Relaxed surfaces of CoPt (R-3m)

Miller indices refer to the conventional cell with roughly a = 2.7 Å, c = 12.8 Å. A slab's termination, or an adsorbate's site, needn't be the most stable one. Unless it was free, the lattice is the bulk crystal's, which may come from another functional.

A (0001) slab (4 Co and 4 Pt atoms, net moment 9 μB), relaxed in r2SCAN with the first 4 atoms held:
8
Lattice="2.686 0 0 -1.343 2.3262 0 0 0 29.2183" pbc="T T F"
Co 0 1.551 11.395
Pt 0 0 13.538
Co 1.343 0.775 15.68
Pt 0 1.551 17.823
Co 0 0 7.124
Pt 1.343 0.775 9.242
Co 0 0 19.987
Pt 1.343 0.775 22.077

A (01-12) slab (7 Co and 7 Pt atoms, net moment 16 μB), relaxed in r2SCAN:
14
Lattice="2.686 0 0 0 4.5572 0 0 0 27.344" pbc="T T F"
Pt 0 1.485 7.062
Co 1.343 3.699 7.283
Pt 1.343 0.703 9.299
Co 0 2.946 9.276
Co 1.343 2.206 11.468
Pt 0 4.478 11.488
Co 0 1.391 13.672
Pt 1.343 3.67 13.672
Co 1.343 0.576 15.876
Pt 0 2.861 15.856
Pt 1.343 2.079 18.045
Co 0 4.393 18.068
Co 1.343 3.64 20.061
Pt 0 1.297 20.282

A (1 0 -1 10) slab (20 Co and 20 Pt atoms, net moment 47.4 μB), relaxed in r2SCAN:
40
Lattice="5.372 0 0 0 8.8592 0 0 0 25.4717" pbc="T T F"
Pt 1.295 3.988 7.484
Co 3.988 4.143 7.547
Co 2.823 2.029 8.076
Co 5.138 2.029 8.123
Pt 2.634 6.303 8.207
Pt 5.314 6.303 8.207
Pt 1.273 8.514 9.12
Pt 3.961 8.527 9.089
Co 2.708 4.104 9.552
Co 5.268 4.104 9.562
Co 1.32 6.091 10.418
Co 4.002 6.127 10.431
Pt 2.604 1.594 10.499
Pt 5.287 1.581 10.553
Co 2.581 8.04 11.408
Co 5.259 8.032 11.413
Pt 1.297 3.646 11.707
Pt 3.981 3.648 11.74
Co 1.287 1.32 12.736
Co 3.854 1.32 12.736
Pt 2.639 5.75 12.736
Pt 5.332 5.75 12.736
Pt 3.981 7.852 13.732
Pt 1.297 7.854 13.765
Co 2.581 3.46 14.064
Co 5.259 3.468 14.059
Pt 5.287 1.06 14.919
Pt 2.604 1.046 14.972
Co 4.002 5.373 15.041
Co 1.32 5.409 15.053
Co 2.708 7.396 15.919
Co 5.268 7.396 15.91
Pt 1.273 2.986 16.351
Pt 3.961 2.973 16.383
Co 5.138 0.612 17.349
Pt 2.634 5.197 17.265
Pt 5.314 5.197 17.265
Co 2.823 0.611 17.395
Co 3.988 7.357 17.924
Pt 1.295 7.512 17.988

A (01-15) slab (14 Co and 14 Pt atoms, net moment 32.7 μB), relaxed in r2SCAN:
28
Lattice="2.686 0 0 0 11.5574 0 0 0 26.2947" pbc="T T F"
Co 0 11.475 7.351
Pt 1.343 2.113 7.913
Pt 0 8.132 8.046
Co 1.343 10.079 8.783
Co 0 4.049 8.952
Pt 1.343 6.267 9.492
Pt 0 0.612 9.776
Co 1.343 2.698 10.532
Co 0 8.34 10.582
Pt 0 4.81 11.406
Pt 1.343 10.534 11.43
Co 1.343 6.913 12.187
Co 0 1.069 12.336
Pt 1.343 3.206 13.147
Pt 0 8.985 13.147
Co 0 5.343 13.959
Co 1.343 11.056 14.107
Pt 0 1.602 14.889
Pt 1.343 7.435 14.865
Co 0 9.63 15.713
Co 1.343 3.714 15.762
Pt 0 5.8 16.519
Pt 1.343 0.145 16.803
Co 0 2.363 17.342
Co 1.343 7.891 17.511
Pt 0 9.838 18.249
Pt 1.343 4.299 18.382
Co 0 6.494 18.944
